Relaxed surfaces of Nb4SiC2 (P63/mmc)

Miller indices refer to the conventional cell with roughly a = 3.1 Å, c = 22.1 Å. A slab's termination, or an adsorbate's site, needn't be the most stable one. Unless it was free, the lattice is the bulk crystal's, which may come from another functional.

A (0001) slab (4 C, 8 Nb and 2 Si atoms), relaxed in RPBE:
14
Lattice="3.193 0 0 -1.5965 2.7652 0 0 0 34.8906" pbc="T T F"
Nb 0 1.843 7.465
C 1.597 0.922 8.588
Nb 0 0 9.834
Si 0 1.843 11.792
Nb 0 0 13.746
C 1.597 0.922 14.971
Nb 0 1.843 16.158
Nb 1.597 0.922 18.733
C 0 1.843 19.919
Nb 0 0 21.144
Si 1.597 0.922 23.099
Nb 0 0 25.057
C 0 1.843 26.303
Nb 1.597 0.922 27.426

A (0001) slab with H added as an adsorbate (16 C, 1 H, 32 Nb and 8 Si atoms), relaxed in RPBE with the first 28 atoms held:
57
Lattice="6.386 0 0 -3.193 5.5305 0 0 0 34.8906" pbc="T T F"
Nb 0 1.843 6.215
Nb 3.193 1.843 6.215
Nb -1.597 4.609 6.215
Nb 1.597 4.609 6.215
C 1.597 0.922 7.338
C 4.79 0.922 7.338
C 0 3.687 7.338
C 3.193 3.687 7.338
Nb 0 0 8.584
Nb 3.193 0 8.584
Nb -1.597 2.765 8.584
Nb 1.597 2.765 8.584
Si 0 1.843 10.542
Si 3.193 1.843 10.542
Si -1.597 4.609 10.542
Si 1.597 4.609 10.542
Nb 0 0 12.496
Nb 3.193 0 12.496
Nb -1.597 2.765 12.496
Nb 1.597 2.765 12.496
C 1.597 0.922 13.721
C 4.79 0.922 13.721
C 0 3.687 13.721
C 3.193 3.687 13.721
Nb 0 1.843 14.908
Nb 3.193 1.843 14.908
Nb -1.597 4.609 14.908
Nb 1.597 4.609 14.908
Nb 1.597 0.921 17.487
Nb 4.789 0.921 17.487
Nb 0 3.688 17.487
Nb 3.193 3.687 17.487
C 0 1.843 18.671
C 3.193 1.842 18.672
C -1.595 4.61 18.672
C 1.595 4.61 18.672
Nb 0 0 19.889
Nb 3.193 0 19.898
Nb -1.597 2.765 19.889
Nb 1.597 2.765 19.889
Si 1.589 0.926 21.869
Si 4.797 0.926 21.869
Si 0 3.678 21.869
Si 3.193 3.687 21.867
Nb 0 0.006 23.846
Nb 3.193 0 23.825
Nb -1.591 2.762 23.846
Nb 1.591 2.762 23.846
C 0 1.843 25.053
C 3.193 1.844 25.081
C -1.597 4.608 25.081
C 1.597 4.608 25.081
Nb 1.601 0.919 26.216
Nb 4.785 0.919 26.216
Nb 0 3.692 26.216
Nb 3.193 3.687 26.218
H 3.193 0 27.23

A (0001) slab with H added as an adsorbate (16 C, 1 H, 32 Nb and 8 Si atoms), relaxed in RPBE with the first 28 atoms held:
57
Lattice="6.386 0 0 -3.193 5.5305 0 0 0 34.8906" pbc="T T F"
Nb 0 1.843 6.215
Nb 3.193 1.843 6.215
Nb -1.597 4.609 6.215
Nb 1.597 4.609 6.215
C 1.597 0.922 7.338
C 4.79 0.922 7.338
C 0 3.687 7.338
C 3.193 3.687 7.338
Nb 0 0 8.584
Nb 3.193 0 8.584
Nb -1.597 2.765 8.584
Nb 1.597 2.765 8.584
Si 0 1.843 10.542
Si 3.193 1.843 10.542
Si -1.597 4.609 10.542
Si 1.597 4.609 10.542
Nb 0 0 12.496
Nb 3.193 0 12.496
Nb -1.597 2.765 12.496
Nb 1.597 2.765 12.496
C 1.597 0.922 13.721
C 4.79 0.922 13.721
C 0 3.687 13.721
C 3.193 3.687 13.721
Nb 0 1.843 14.908
Nb 3.193 1.843 14.908
Nb -1.597 4.609 14.908
Nb 1.597 4.609 14.908
Nb 1.597 0.92 17.484
Nb 4.79 0.922 17.487
Nb -0.002 3.688 17.484
Nb 3.195 3.688 17.484
C -0.001 1.843 18.671
C 3.195 1.843 18.671
C -1.596 4.609 18.672
C 1.597 4.61 18.671
Nb -1.596 2.767 19.894
Nb 1.597 2.765 19.883
Nb -3.191 5.529 19.894
Nb -0.002 5.529 19.894
Si 1.597 0.934 21.868
Si 4.79 0.922 21.866
Si 0.011 3.681 21.868
Si 3.183 3.681 21.868
Nb 3.201 0.004 23.832
Nb 6.378 0.004 23.832
Nb 4.79 2.756 23.832
Nb 1.597 2.765 23.855
C -1.596 4.609 25.016
C -0.002 1.842 25.096
C 3.195 1.842 25.096
C 1.597 4.611 25.096
Nb 1.597 0.888 26.229
Nb 4.79 0.922 26.213
Nb -0.029 3.704 26.229
Nb 3.222 3.704 26.229
H -1.597 4.609 27.378

A (0001) slab (16 C, 32 Nb and 8 Si atoms), relaxed in RPBE with the first 28 atoms held:
56
Lattice="6.386 0 0 -3.193 5.5305 0 0 0 34.8906" pbc="T T F"
Nb 0 1.843 6.215
Nb 3.193 1.843 6.215
Nb -1.597 4.609 6.215
Nb 1.597 4.609 6.215
C 1.597 0.922 7.338
C 4.79 0.922 7.338
C 0 3.687 7.338
C 3.193 3.687 7.338
Nb 0 0 8.584
Nb 3.193 0 8.584
Nb -1.597 2.765 8.584
Nb 1.597 2.765 8.584
Si 0 1.843 10.542
Si 3.193 1.843 10.542
Si -1.597 4.609 10.542
Si 1.597 4.609 10.542
Nb 0 0 12.496
Nb 3.193 0 12.496
Nb -1.597 2.765 12.496
Nb 1.597 2.765 12.496
C 1.597 0.922 13.721
C 4.79 0.922 13.721
C 0 3.687 13.721
C 3.193 3.687 13.721
Nb 0 1.843 14.908
Nb 3.193 1.843 14.908
Nb -1.597 4.609 14.908
Nb 1.597 4.609 14.908
Nb 1.596 0.922 17.487
Nb 4.79 0.922 17.487
Nb 0 3.687 17.487
Nb 3.193 3.687 17.486
C 0 1.843 18.672
C 3.193 1.844 18.671
C -1.597 4.608 18.671
C 1.597 4.608 18.671
Nb 0 0 19.892
Nb 3.193 0 19.891
Nb -1.597 2.765 19.892
Nb 1.597 2.765 19.892
Si 1.597 0.921 21.86
Si 4.789 0.921 21.86
Si 0 3.688 21.86
Si 3.193 3.687 21.863
Nb 0 0.001 23.831
Nb 3.193 0 23.83
Nb -1.596 2.765 23.831
Nb 1.596 2.765 23.831
C 0 1.843 25.076
C 3.193 1.842 25.075
C -1.596 4.609 25.075
C 1.596 4.609 25.075
Nb 1.597 0.922 26.201
Nb 4.789 0.922 26.201
Nb 0 3.687 26.201
Nb 3.193 3.687 26.199
